Relaxed structures from a DFT study of an adlayer of MeCp on Al/Sc-terminated Al3Sc(111)

They can include metastable forms and reference structures, such as a clean host or a free molecule. Learned potentials proposed many of the starting structures, and made any amorphous part.

A slab (Al48C18H21Sc16), relaxed in rev-vdW-DF2 with the first 32 atoms held:
103
Lattice="11.5808 0 0 -5.7904 10.0292 0 0 0 27.5" pbc="T T F"
Sc 0 0 6
Al 2.895 0 6
Sc 5.79 0 6
Al 8.686 0 6
Al -1.448 2.507 6
Al 1.448 2.507 6
Al 4.343 2.507 6
Al 7.238 2.507 6
Sc -2.895 5.015 6
Al 0 5.015 6
Sc 2.895 5.015 6
Al 5.79 5.015 6
Al -4.343 7.522 6
Al -1.448 7.522 6
Al 1.448 7.522 6
Al 4.343 7.522 6
Al 1.448 0.836 8.364
Al 4.343 0.836 8.364
Al 7.238 0.836 8.364
Al 10.133 0.836 8.364
Sc 0 3.343 8.364
Al 2.895 3.343 8.364
Sc 5.79 3.343 8.364
Al 8.686 3.343 8.364
Al -1.448 5.85 8.364
Al 1.448 5.85 8.364
Al 4.343 5.85 8.364
Al 7.238 5.85 8.364
Sc -2.895 8.358 8.364
Al 0 8.358 8.364
Sc 2.895 8.358 8.364
Al 5.79 8.358 8.364
Sc 2.887 1.674 10.7
Sc 8.688 1.673 10.714
Al 4.374 4.146 10.739
Al 1.396 4.152 10.75
Sc 0.004 6.691 10.709
Al 2.902 6.731 10.74
Sc 5.788 6.675 10.699
Al 5.783 1.643 10.795
Al -0.001 1.651 10.818
Al -1.461 4.188 10.815
Al 7.247 4.177 10.818
Al -2.902 6.67 10.797
Al -4.358 9.2 10.808
Al -1.446 9.196 10.813
Al 1.441 9.202 10.825
Al 4.361 9.197 10.819
Sc 2.893 5.005 13.025
Al -1.384 2.542 13.085
Al 7.152 2.483 13.066
Al 1.445 2.574 13.134
Al 5.7 4.962 13.09
Al -1.528 7.506 13.058
Al 1.532 7.478 13.098
Al -4.316 7.572 13.075
Al -2.9 9.97 13.075
Al 2.918 9.959 13.098
Al 4.342 2.544 13.151
Al 0.027 4.992 13.155
Al 4.313 7.49 13.158
Sc 8.665 4.989 13.639
Sc -0.004 9.986 13.663
Sc 5.789 10.019 13.754
H 6.609 3.563 15.635
H -0.172 7.487 15.636
C 7.488 4.198 15.698
C 7.476 5.618 15.733
H 6.589 6.244 15.699
C -0.072 8.566 15.708
H 2.157 1.012 15.838
H -0.146 2.378 15.838
H 3.949 7.342 15.841
H 2.145 8.832 15.753
C 1.155 9.277 15.774
C 1.165 0.574 15.867
C -0.055 1.297 15.871
H 3.889 2.482 15.863
C 8.829 3.769 15.891
H 0.237 4.671 15.864
C -1.126 9.503 15.903
C 10.468 0.363 16.031
C 6.64 0.617 15.998
H 9.157 2.74 16.003
C -2.77 6.052 15.972
C -4.94 9.226 16.041
H -2.181 9.262 15.998
C 5.23 0.76 16.114
C -1.933 4.915 16.102
H -2.452 7.077 16.143
H 9.415 0.601 16.159
H 7.358 1.413 16.177
H -4.225 8.417 16.167
C 5.235 9.091 16.177
C 4.508 1.974 16.624
C -0.527 4.908 16.628
C 4.502 7.867 16.642
H 5.219 2.718 17.01
H -0.267 5.884 17.058
H 5.197 7.141 17.087
H -0.427 4.157 17.428
H 3.767 8.137 17.416
H 3.84 1.695 17.454

A slab (Al48C18H21Sc16), relaxed in rev-vdW-DF2 with the first 32 atoms held:
103
Lattice="11.5808 0 0 -5.7904 10.0292 0 0 0 27.5" pbc="T T F"
Sc 0 0 6
Al 2.895 0 6
Sc 5.79 0 6
Al 8.686 0 6
Al -1.448 2.507 6
Al 1.448 2.507 6
Al 4.343 2.507 6
Al 7.238 2.507 6
Sc -2.895 5.015 6
Al 0 5.015 6
Sc 2.895 5.015 6
Al 5.79 5.015 6
Al -4.343 7.522 6
Al -1.448 7.522 6
Al 1.448 7.522 6
Al 4.343 7.522 6
Al 1.448 0.836 8.364
Al 4.343 0.836 8.364
Al 7.238 0.836 8.364
Al 10.133 0.836 8.364
Sc 0 3.343 8.364
Al 2.895 3.343 8.364
Sc 5.79 3.343 8.364
Al 8.686 3.343 8.364
Al -1.448 5.85 8.364
Al 1.448 5.85 8.364
Al 4.343 5.85 8.364
Al 7.238 5.85 8.364
Sc -2.895 8.358 8.364
Al 0 8.358 8.364
Sc 2.895 8.358 8.364
Al 5.79 8.358 8.364
Sc 2.888 1.684 10.71
Sc 8.693 1.667 10.694
Al 1.39 4.17 10.747
Al 4.371 4.157 10.74
Sc 0.006 6.697 10.693
Sc 5.788 6.68 10.713
Al -0.009 1.676 10.828
Al 5.794 1.658 10.826
Al -1.476 4.214 10.797
Al 7.253 4.177 10.838
Al -2.897 6.679 10.811
Al 2.895 6.746 10.751
Al -4.365 9.214 10.79
Al -1.448 9.194 10.827
Al 1.421 9.206 10.795
Al 4.358 9.201 10.822
Sc 2.872 5.028 13.024
Al 7.207 2.502 13.109
Al 1.421 2.613 13.107
Al 4.34 2.576 13.149
Al -1.469 2.653 13.073
Al 5.679 4.963 13.109
Al -1.517 7.497 13.082
Al 1.491 7.515 13.123
Al -4.323 7.623 13.063
Al -2.925 9.98 13.065
Al 2.844 9.963 13.055
Al -0.03 5.025 13.202
Al 4.297 7.501 13.158
Sc -0.026 0.084 13.631
Sc -0.019 10 13.703
Sc 8.56 5.061 13.794
H 2.741 1.968 15.633
H 6.318 6.496 15.647
H 9.115 0.278 15.671
C 10.198 0.278 15.705
C -0.554 1.431 15.729
H -0.883 2.466 15.715
H 2.697 8.077 15.686
H 6.312 3.81 15.776
C 7.19 4.446 15.839
C 7.195 5.863 15.765
H -2.417 9.874 15.78
C -1.335 9.892 15.811
C 5.272 1.016 15.928
H -0.79 7.717 15.9
C -0.484 8.757 15.871
C 5.244 9.174 15.893
C 0.79 1.029 15.954
H 4.925 2.044 16.001
H -0.088 5.523 16.026
C -3.058 6.305 16.012
H 4.911 8.147 16.014
C -5.004 9.637 16.028
C 6.619 0.585 16.059
C 8.513 4.025 16.124
H -2.752 7.343 16.1
C 0.851 9.19 16.071
H 7.458 1.245 16.265
C 1.896 1.968 16.338
H 8.822 3.002 16.322
C -2.236 5.173 16.258
H -4.156 9.004 16.275
H 1.523 3.002 16.377
C 1.968 8.279 16.487
C -0.826 5.182 16.774
H 1.56 7.304 16.792
H -0.524 4.176 17.096
H 2.295 1.708 17.332
H 2.518 8.7 17.343
H -0.743 5.846 17.649

A slab (Al48C24H28Sc16), relaxed in rev-vdW-DF2 with the first 32 atoms held:
116
Lattice="11.5808 0 0 -5.7904 10.0292 0 0 0 27.5" pbc="T T F"
Sc 0 0 6
Al 2.895 0 6
Sc 5.79 0 6
Al 8.686 0 6
Al -1.448 2.507 6
Al 1.448 2.507 6
Al 4.343 2.507 6
Al 7.238 2.507 6
Sc -2.895 5.015 6
Al 0 5.015 6
Sc 2.895 5.015 6
Al 5.79 5.015 6
Al -4.343 7.522 6
Al -1.448 7.522 6
Al 1.448 7.522 6
Al 4.343 7.522 6
Al 1.448 0.836 8.364
Al 4.343 0.836 8.364
Al 7.238 0.836 8.364
Al 10.133 0.836 8.364
Sc 0 3.343 8.364
Al 2.895 3.343 8.364
Sc 5.79 3.343 8.364
Al 8.686 3.343 8.364
Al -1.448 5.85 8.364
Al 1.448 5.85 8.364
Al 4.343 5.85 8.364
Al 7.238 5.85 8.364
Sc -2.895 8.358 8.364
Al 0 8.358 8.364
Sc 2.895 8.358 8.364
Al 5.79 8.358 8.364
Sc 2.901 1.66 10.678
Sc 8.695 1.679 10.725
Al 4.289 4.195 10.743
Sc -0.01 6.678 10.668
Sc 5.796 6.696 10.686
Al 5.765 1.629 10.78
Al 0.024 1.667 10.824
Al -1.458 4.198 10.787
Al 7.221 4.184 10.847
Al -2.901 6.68 10.813
Al 2.882 6.659 10.804
Al -4.396 9.204 10.768
Al 1.398 9.185 10.783
Al 1.447 4.167 10.857
Al -1.459 9.18 10.856
Al 4.324 9.172 10.875
Al 7.108 2.448 13.024
Al -1.372 2.586 13.034
Al 5.558 5.018 13.041
Al -3.059 10.005 13.026
Al 4.248 2.68 13.081
Al -0.07 4.993 13.109
Al 4.221 7.397 13.118
Al -1.5 7.487 13.104
Al -4.347 7.611 13.091
Al 1.415 7.553 13.114
Al 2.711 9.971 13.059
Al 1.441 2.525 13.17
Sc 8.564 5.002 13.588
Sc 5.654 10.012 13.717
Sc 5.649 0.055 13.756
Sc 2.73 5.037 14.204
H 3.101 1.145 15.333
H 5.803 4.585 15.294
H 7.523 2.533 15.4
C 6.885 4.681 15.387
H 3.006 9.162 15.367
H 9.466 1.725 15.494
C 7.799 3.584 15.468
H -2.181 8.537 15.5
C 4.009 9.556 15.525
C 4.065 0.69 15.564
C 10.152 0.9 15.63
H 0.439 6.443 15.7
C -1.461 9.327 15.685
H 0.404 3.779 15.81
C 7.567 5.846 15.827
C 5.138 8.789 15.929
C 5.224 1.387 16.002
C 9.022 4.093 15.984
C 1.271 5.818 16.009
H 7.113 6.824 15.957
H 5.149 7.707 16.038
C -0.095 0.971 16.113
H 5.301 2.466 16.107
C 1.252 4.403 16.07
C -0.141 9.179 16.178
H -1.686 3.513 16.273
C -2.711 5.471 16.256
C 6.187 0.439 16.433
H 0.453 1.871 16.376
C 2.555 6.256 16.424
C -5.424 9.683 16.354
C 2.527 3.968 16.515
H 2.871 7.29 16.544
H 0.349 8.25 16.454
H 2.826 2.94 16.711
C 3.327 5.115 16.774
H -1.638 7.26 16.921
H -3.76 8.416 16.972
H 7.849 1.635 17.214
C -1.841 6.227 17.21
H 2.256 0.114 17.301
H 5.249 5.964 17.347
C -4.278 9.34 17.252
C 7.319 0.691 17.385
H -0.885 5.715 17.371
H 2.264 9.906 17.385
H 5.152 4.197 17.514
C 4.579 5.131 17.597
H -2.357 6.269 18.186
H -4.671 9.189 18.273
H 6.898 0.747 18.404
H 4.304 5.246 18.66

A slab (Al48C24H28Sc16), relaxed in rev-vdW-DF2 with the first 32 atoms held:
116
Lattice="11.5808 0 0 -5.7904 10.0292 0 0 0 27.5" pbc="T T F"
Sc 0 0 6
Al 2.895 0 6
Sc 5.79 0 6
Al 8.686 0 6
Al -1.448 2.507 6
Al 1.448 2.507 6
Al 4.343 2.507 6
Al 7.238 2.507 6
Sc -2.895 5.015 6
Al 0 5.015 6
Sc 2.895 5.015 6
Al 5.79 5.015 6
Al -4.343 7.522 6
Al -1.448 7.522 6
Al 1.448 7.522 6
Al 4.343 7.522 6
Al 1.448 0.836 8.364
Al 4.343 0.836 8.364
Al 7.238 0.836 8.364
Al 10.133 0.836 8.364
Sc 0 3.343 8.364
Al 2.895 3.343 8.364
Sc 5.79 3.343 8.364
Al 8.686 3.343 8.364
Al -1.448 5.85 8.364
Al 1.448 5.85 8.364
Al 4.343 5.85 8.364
Al 7.238 5.85 8.364
Sc -2.895 8.358 8.364
Al 0 8.358 8.364
Sc 2.895 8.358 8.364
Al 5.79 8.358 8.364
Sc 2.898 1.664 10.677
Al 4.303 4.179 10.734
Sc -0.01 6.689 10.687
Sc 5.802 6.682 10.663
Al -4.399 9.224 10.737
Al 5.772 1.647 10.808
Al 0.02 1.707 10.826
Sc 8.699 1.662 10.757
Al -1.461 4.228 10.782
Al 1.458 4.202 10.843
Al 7.226 4.176 10.836
Al -2.901 6.678 10.796
Al 2.887 6.653 10.817
Al -1.446 9.198 10.826
Al 1.397 9.175 10.787
Al 4.317 9.155 10.821
Al 5.547 4.994 13.012
Al -1.504 7.521 13.043
Al -4.381 7.645 13.014
Al -3.033 10 13.006
Al 7.132 2.464 13.064
Al -1.386 2.668 13.051
Al 4.269 2.686 13.105
Al 4.283 7.349 13.117
Al 2.769 9.888 13.081
Al 1.574 2.648 13.157
Al 0.049 5.026 13.244
Al 1.473 7.455 13.198
Sc 11.429 0.084 13.405
Sc 8.569 5.064 13.568
Sc 5.663 0.012 13.757
Sc 2.848 5.054 14.542
C 9.695 0.238 15.019
C 10.408 1.529 14.997
H 9.86 2.447 15.229
H 8.625 0.212 15.255
H 3.348 1.38 15.433
H 5.916 4.597 15.365
C 6.966 4.855 15.467
C 7.511 6.165 15.541
H 6.945 7.091 15.456
H -2.372 8.714 15.52
C 4.22 0.761 15.647
C 0.122 1.291 15.601
C 4.8 9.322 15.65
C -1.529 9.37 15.704
H 0.851 2.064 15.821
C 7.996 3.937 15.812
H 7.865 2.866 15.95
C -2.706 6.044 15.93
H 4.53 8.316 15.942
C 5.49 1.242 16.06
C -2.423 4.675 16.15
C -0.236 8.985 16.136
C -5.604 9.986 16.055
H 5.756 2.286 16.193
H -0.338 4.078 16.187
H -2.026 6.856 16.172
H 2.548 7.622 16.175
H 5.025 6.484 16.281
H 0.1 7.966 16.323
C 6.303 0.136 16.414
C 2.788 6.598 16.444
C 4.073 6.002 16.469
C 3.908 4.641 16.825
C 1.84 5.605 16.797
C -1.215 4.147 16.85
H 0.774 5.773 16.894
H 4.704 3.924 17.01
H -4.441 8.379 16.959
C -4.608 9.46 17.039
H -3.641 9.97 16.974
C 2.533 4.392 17.066
H 8.095 1.12 17.176
C 7.494 0.212 17.326
H -1.403 3.149 17.27
H 2.37 9.373 17.252
H 2.572 2.27 17.481
H 0.96 3.009 17.676
H -0.951 4.811 17.687
C 2.036 3.178 17.792
H -5.006 9.643 18.052
H 7.128 0.243 18.367
H 2.226 3.305 18.872

A slab (Al48C24H28Sc16), relaxed in rev-vdW-DF2 with the first 32 atoms held:
116
Lattice="11.5808 0 0 -5.7904 10.0292 0 0 0 27.5" pbc="T T F"
Sc 0 0 6
Al 2.895 0 6
Sc 5.79 0 6
Al 8.686 0 6
Al -1.448 2.507 6
Al 1.448 2.507 6
Al 4.343 2.507 6
Al 7.238 2.507 6
Sc -2.895 5.015 6
Al 0 5.015 6
Sc 2.895 5.015 6
Al 5.79 5.015 6
Al -4.343 7.522 6
Al -1.448 7.522 6
Al 1.448 7.522 6
Al 4.343 7.522 6
Al 1.448 0.836 8.364
Al 4.343 0.836 8.364
Al 7.238 0.836 8.364
Al 10.133 0.836 8.364
Sc 0 3.343 8.364
Al 2.895 3.343 8.364
Sc 5.79 3.343 8.364
Al 8.686 3.343 8.364
Al -1.448 5.85 8.364
Al 1.448 5.85 8.364
Al 4.343 5.85 8.364
Al 7.238 5.85 8.364
Sc -2.895 8.358 8.364
Al 0 8.358 8.364
Sc 2.895 8.358 8.364
Al 5.79 8.358 8.364
Sc 2.886 1.675 10.684
Sc 8.68 1.679 10.673
Al 1.491 4.198 10.745
Sc -0.011 6.674 10.703
Sc 5.777 6.674 10.708
Al -0.002 1.671 10.843
Al 5.789 1.67 10.844
Al -1.449 4.174 10.818
Al 4.347 4.165 10.829
Al 7.274 4.187 10.76
Al -4.369 9.218 10.827
Al -1.427 9.235 10.751
Al 1.421 9.222 10.817
Al 4.359 9.241 10.76
Al -2.903 6.708 10.856
Al 2.885 6.713 10.859
Al 5.902 4.947 13.039
Al 0.106 4.955 13.027
Al 8.782 0.003 13.118
Al -1.409 2.518 13.102
Al 4.398 2.498 13.131
Al 1.492 2.632 13.058
Al 7.276 2.599 13.089
Al -4.384 7.639 13.102
Al -1.386 7.708 13.065
Al 1.392 7.665 13.101
Al 4.389 7.711 13.059
Al -2.748 10.024 13.107
Sc -2.772 5.122 13.578
Sc 3.017 5.125 13.572
Sc 0.156 0.11 13.951
Sc 5.944 0.106 14.095
H 5.718 5.605 15.349
C -1.965 6.676 15.286
C 3.767 6.703 15.289
H -1.59 7.705 15.288
H 4.102 7.744 15.282
C -1.135 5.513 15.415
H -0.048 5.519 15.351
C 4.631 5.567 15.42
H 2.492 1.603 15.487
H 8.258 1.576 15.614
H 0.052 2.69 15.67
C 1.577 1.075 15.756
H 5.83 2.669 15.785
C -3.266 6.327 15.779
C 2.474 6.311 15.772
C 7.347 1.054 15.903
C 0.286 1.653 15.87
H 1.635 6.987 15.915
H 7.498 7.026 15.926
C 6.059 1.635 16.005
C -1.938 4.475 15.963
C 3.859 4.503 15.959
H 4.216 3.519 16.248
C 2.556 4.98 16.245
H -3.474 9.057 16.24
C -4.311 9.747 16.158
C 10.98 0.653 16.34
H -1.608 3.482 16.253
C 8.357 4.996 16.256
C 1.45 9.723 16.291
H 2.278 9.022 16.369
C 5.161 0.637 16.46
H 9.933 0.787 16.601
C 5.933 9.49 16.561
H 4.11 0.776 16.704
C 0.106 9.468 16.678
H 0.567 4.511 17.03
H 6.352 4.564 17.015
H 5.825 7.363 17.078
C 1.629 4.319 17.217
C 7.408 4.37 17.229
H 0.009 7.338 17.169
H 1.787 3.235 17.261
H 7.558 3.288 17.308
C 5.471 8.346 17.415
H -1.468 8.25 17.534
C -0.371 8.311 17.505
H 4.375 8.3 17.48
H 1.849 4.724 18.22
H 7.611 4.804 18.224
H 5.849 8.492 18.441
H -0.026 8.451 18.544

A slab (Al48C24H28Sc16), relaxed in rev-vdW-DF2 with the first 32 atoms held:
116
Lattice="11.5808 0 0 -5.7904 10.0292 0 0 0 27.5" pbc="T T F"
Sc 0 0 6
Al 2.895 0 6
Sc 5.79 0 6
Al 8.686 0 6
Al -1.448 2.507 6
Al 1.448 2.507 6
Al 4.343 2.507 6
Al 7.238 2.507 6
Sc -2.895 5.015 6
Al 0 5.015 6
Sc 2.895 5.015 6
Al 5.79 5.015 6
Al -4.343 7.522 6
Al -1.448 7.522 6
Al 1.448 7.522 6
Al 4.343 7.522 6
Al 1.448 0.836 8.364
Al 4.343 0.836 8.364
Al 7.238 0.836 8.364
Al 10.133 0.836 8.364
Sc 0 3.343 8.364
Al 2.895 3.343 8.364
Sc 5.79 3.343 8.364
Al 8.686 3.343 8.364
Al -1.448 5.85 8.364
Al 1.448 5.85 8.364
Al 4.343 5.85 8.364
Al 7.238 5.85 8.364
Sc -2.895 8.358 8.364
Al 0 8.358 8.364
Sc 2.895 8.358 8.364
Al 5.79 8.358 8.364
Sc 2.903 1.662 10.69
Sc 8.704 1.655 10.729
Al 4.314 4.218 10.746
Sc -0.005 6.701 10.658
Sc 5.795 6.686 10.689
Al -4.404 9.22 10.741
Al 0.02 1.71 10.848
Al 5.797 1.694 10.834
Al -1.456 4.24 10.777
Al 1.468 4.218 10.796
Al 7.261 4.205 10.818
Al -2.9 6.682 10.83
Al -1.44 9.196 10.795
Al 1.413 9.181 10.783
Al 4.335 9.16 10.832
Al 2.892 6.687 10.86
Al 4.275 2.707 13.05
Al -1.464 7.529 13.041
Al -4.393 7.654 13.043
Al 2.788 9.909 13.039
Al -3.003 9.973 12.999
Al 7.274 2.621 13.078
Al -1.439 2.709 13.052
Al 1.569 2.702 13.086
Al 5.595 5.003 13.111
Al 0.026 5.046 13.176
Al 4.273 7.421 13.219
Al 1.449 7.484 13.195
Sc 5.684 0.096 13.487
Sc 11.466 0.108 13.507
Sc 8.577 5.119 13.832
Sc 2.825 5.026 14.492
C -0.777 1.747 15.17
H -1.057 2.805 15.225
C 9.881 0.658 15.342
H 8.799 0.756 15.301
C 4.896 1.587 15.291
H 4.501 2.604 15.334
H 3.014 0.386 15.356
C 4.102 0.4 15.374
H 6.227 6.515 15.467
C 0.505 1.292 15.65
H -2.945 7.704 15.592
C 6.224 1.24 15.697
C 7.177 6.027 15.689
H 1.368 1.939 15.775
C -3.132 6.654 15.776
C -0.84 9.373 15.819
H 7.035 1.945 15.863
C 4.816 9.602 15.894
H 2.168 8.619 16.013
C 7.34 4.673 16.083
H -1.139 8.359 16.065
C 0.449 9.904 16.065
H 6.537 3.95 16.186
C -2.195 5.688 16.218
H 0.873 6.554 16.234
H 4.412 8.64 16.184
C -5.435 10.008 16.155
H -1.144 5.862 16.44
C 8.692 4.469 16.46
C 1.693 5.882 16.471
H 3.48 7.228 16.514
C 3.061 6.236 16.593
H 0.67 3.91 16.692
C 1.594 4.484 16.68
C 1.564 9.18 16.739
C 3.796 5.062 16.883
H -3.472 9.407 16.928
C 2.887 3.978 16.993
H 8.798 2.368 17.052
H 4.86 5.019 17.104
C -4.544 9.288 17.118
H 6.808 8.217 17.158
H 2.663 1.82 17.303
C 9.18 3.356 17.34
H 2.228 9.875 17.271
H -1.305 3.295 17.377
H 1.171 8.46 17.471
H 4.27 2.463 17.69
C 3.195 2.692 17.701
H -4.732 9.702 18.125
H 8.835 3.55 18.37
H 2.893 2.795 18.758

A slab (Al48C30H35Sc16), relaxed in rev-vdW-DF2 with the first 32 atoms held:
129
Lattice="11.5808 0 0 -5.7904 10.0292 0 0 0 27.5" pbc="T T F"
Sc 0 0 6
Al 2.895 0 6
Sc 5.79 0 6
Al 8.686 0 6
Al -1.448 2.507 6
Al 1.448 2.507 6
Al 4.343 2.507 6
Al 7.238 2.507 6
Sc -2.895 5.015 6
Al 0 5.015 6
Sc 2.895 5.015 6
Al 5.79 5.015 6
Al -4.343 7.522 6
Al -1.448 7.522 6
Al 1.448 7.522 6
Al 4.343 7.522 6
Al 1.448 0.836 8.364
Al 4.343 0.836 8.364
Al 7.238 0.836 8.364
Al 10.133 0.836 8.364
Sc 0 3.343 8.364
Al 2.895 3.343 8.364
Sc 5.79 3.343 8.364
Al 8.686 3.343 8.364
Al -1.448 5.85 8.364
Al 1.448 5.85 8.364
Al 4.343 5.85 8.364
Al 7.238 5.85 8.364
Sc -2.895 8.358 8.364
Al 0 8.358 8.364
Sc 2.895 8.358 8.364
Al 5.79 8.358 8.364
Al 0.028 1.602 10.736
Sc 2.925 1.642 10.696
Al -1.49 4.22 10.709
Al 4.336 4.168 10.701
Al 2.894 6.725 10.711
Al 1.408 9.22 10.746
Al 5.799 1.669 10.816
Sc 8.703 1.708 10.752
Al 1.389 4.132 10.764
Al 7.231 4.181 10.807
Sc 5.764 6.649 10.789
Al -2.909 6.653 10.823
Sc 0.018 6.657 10.758
Al -4.377 9.148 10.768
Al -1.447 9.16 10.815
Al 4.316 9.181 10.808
Al -1.266 2.628 12.918
Al 8.564 0.004 13.048
Al 1.499 2.473 13.024
Al 4.356 2.698 13.048
Sc 2.83 5.065 13.015
Al 1.492 7.663 13.043
Al -2.999 9.919 13.023
Al 7.156 2.609 13.134
Al -4.308 7.515 13.136
Al -1.495 7.48 13.095
Al 4.219 7.51 13.091
Al 0.059 5.007 13.343
Sc 11.495 0.01 13.439
Sc 5.662 0.056 13.53
Sc 8.689 4.988 13.538
Al 5.614 5.068 13.825
H -1.931 3.748 14.967
H 2.433 5.653 15.013
C 1.498 5.037 15.098
H 2.976 0.146 15.433
C 4.062 0.174 15.449
C 9.963 0.426 15.359
H 8.89 0.614 15.377
C -0.614 1.435 15.396
H -2.697 6.343 15.377
C 4.861 1.351 15.483
H 4.512 2.382 15.524
H -0.75 2.507 15.47
H 0.149 6.785 15.58
C 0.617 0.806 15.719
H 2.519 3.12 15.733
C 4.808 9.214 15.672
C 6.186 0.957 15.832
C 9.007 4.111 15.79
H 6.192 6.204 15.841
H 4.308 8.27 15.835
C -0.896 9.097 15.789
C 1.714 3.828 15.918
C 5.373 5.474 15.928
C 0.5 5.8 15.869
H -3.806 7.985 15.912
C -5.407 9.459 15.949
H 1.528 1.34 15.957
H -1.255 8.089 15.99
H 2.079 8.204 15.96
H 7.004 1.639 16.059
C -2.849 5.49 16.059
C 0.408 9.585 16.066
H 6.637 3.66 16.366
H 3.617 6.844 16.491
C 5.743 4.227 16.603
C -4.46 8.519 16.617
C 4.187 5.937 16.664
C 1.53 8.816 16.693
C 8.909 3.406 17.018
C 0.916 3.871 17.037
C 0.153 5.093 16.991
H 9.094 2.343 17.168
H 6.562 7.767 17.188
H 2.248 9.496 17.174
H -3.807 9.067 17.315
C -3.138 5.603 17.425
H 1.146 8.125 17.457
C 4.846 3.948 17.606
C 3.891 5.034 17.649
H -0.595 5.385 17.727
C 8.552 4.319 18.021
H -3.411 6.512 17.956
H 1.656 2.149 18.117
H 4.059 2.03 18.236
H -0.107 2.399 18.233
C 0.868 2.911 18.181
H 3.065 5.116 18.356
H 5.804 2.226 18.482
C 4.843 2.758 18.515
H 0.996 3.449 19.135
C 8.269 3.997 19.453
H 4.645 3.052 19.558
H 8.508 2.947 19.682
H 7.206 4.159 19.699
H 8.856 4.633 20.136

A slab (Al48C30H35Sc16), relaxed in rev-vdW-DF2 with the first 32 atoms held:
129
Lattice="11.5808 0 0 -5.7904 10.0292 0 0 0 27.5" pbc="T T F"
Sc 0 0 6
Al 2.895 0 6
Sc 5.79 0 6
Al 8.686 0 6
Al -1.448 2.507 6
Al 1.448 2.507 6
Al 4.343 2.507 6
Al 7.238 2.507 6
Sc -2.895 5.015 6
Al 0 5.015 6
Sc 2.895 5.015 6
Al 5.79 5.015 6
Al -4.343 7.522 6
Al -1.448 7.522 6
Al 1.448 7.522 6
Al 4.343 7.522 6
Al 1.448 0.836 8.364
Al 4.343 0.836 8.364
Al 7.238 0.836 8.364
Al 10.133 0.836 8.364
Sc 0 3.343 8.364
Al 2.895 3.343 8.364
Sc 5.79 3.343 8.364
Al 8.686 3.343 8.364
Al -1.448 5.85 8.364
Al 1.448 5.85 8.364
Al 4.343 5.85 8.364
Al 7.238 5.85 8.364
Sc -2.895 8.358 8.364
Al 0 8.358 8.364
Sc 2.895 8.358 8.364
Al 5.79 8.358 8.364
Sc 2.918 1.631 10.674
Sc 8.713 1.7 10.733
Al -1.479 4.215 10.717
Al 4.314 4.181 10.746
Sc 5.77 6.669 10.722
Al -4.396 9.164 10.74
Al 1.4 9.203 10.747
Al 0.034 1.633 10.765
Al 5.801 1.656 10.792
Al 7.227 4.159 10.771
Al -2.899 6.672 10.794
Sc 0.004 6.659 10.767
Al 2.88 6.684 10.769
Al -1.461 9.152 10.823
Al 4.309 9.192 10.793
Al 1.439 4.157 10.852
Al 8.511 0.001 13.04
Al -1.297 2.638 12.953
Al 4.338 2.591 13.006
Al 5.81 4.923 13.039
Al 4.257 7.539 13.048
Al -3.061 9.932 13.011
Al 1.511 2.486 13.054
Al 7.19 2.508 13.136
Al -1.512 7.43 13.121
Al -4.345 7.544 13.115
Al 1.485 7.648 13.077
Sc 11.431 0.01 13.442
Al 0.061 5.011 13.421
Sc 8.654 4.966 13.383
Sc 2.911 5.061 13.404
Sc 5.571 0.043 13.51
C 3.762 0.096 15.22
C 9.754 0.399 15.238
H 8.682 0.612 15.241
H -1.772 4.148 15.246
C 4.409 1.376 15.26
H 3.869 2.324 15.282
C 1.095 5.171 15.317
H 2.175 5.475 15.349
H 5.12 6.496 15.334
H -3.109 9.984 15.255
C 10.768 1.394 15.387
H 5.195 3.885 15.411
H -0.953 2.466 15.475
H 0.316 7.259 15.558
H 3.987 8.241 15.647
C 4.544 9.166 15.564
C 8.792 4.169 15.674
H -3.116 6.38 15.66
C -1.108 9.158 15.729
C 0.371 0.728 15.807
C 5.72 1.171 15.783
C 4.437 4.47 15.926
C 4.388 5.901 15.877
C 0.298 6.245 15.936
H 6.441 1.957 16.001
C 8.15 5.397 16.015
H -1.372 8.13 15.959
C 5.887 9.377 15.962
H 1.295 1.207 16.117
H 1.368 3.077 16.099
H 6.828 7.446 16.107
C 0.086 9.829 16.108
C 0.849 4.022 16.205
H 1.854 8.573 16.305
C 8.312 3.177 16.587
H 8.671 2.155 16.665
C -4.818 8.391 16.653
H -3.803 8.777 16.817
C 1.229 9.259 16.892
C -0.359 5.763 17.036
C 3.678 6.335 17.035
C 3.755 4.061 17.094
C 7.278 5.136 17.09
C -0.017 4.369 17.214
H 7.659 0.033 17.283
H 3.48 7.362 17.34
H 3.638 3.037 17.449
C 7.393 3.773 17.458
H 6.618 5.844 17.586
H 6.333 8.156 17.642
H -1.05 6.313 17.678
H 0.849 8.676 17.745
C 3.295 5.208 17.78
H 5.927 2.374 18.246
H -0.152 2.468 18.224
C -0.479 3.511 18.349
H -1.577 3.521 18.429
C 6.678 3.104 18.592
H 1.566 5.675 18.981
C 2.572 5.235 19.088
H 7.384 2.558 19.241
H 6.147 3.841 19.21
H -0.078 3.879 19.307
H 2.455 4.223 19.501
H 3.114 5.842 19.831
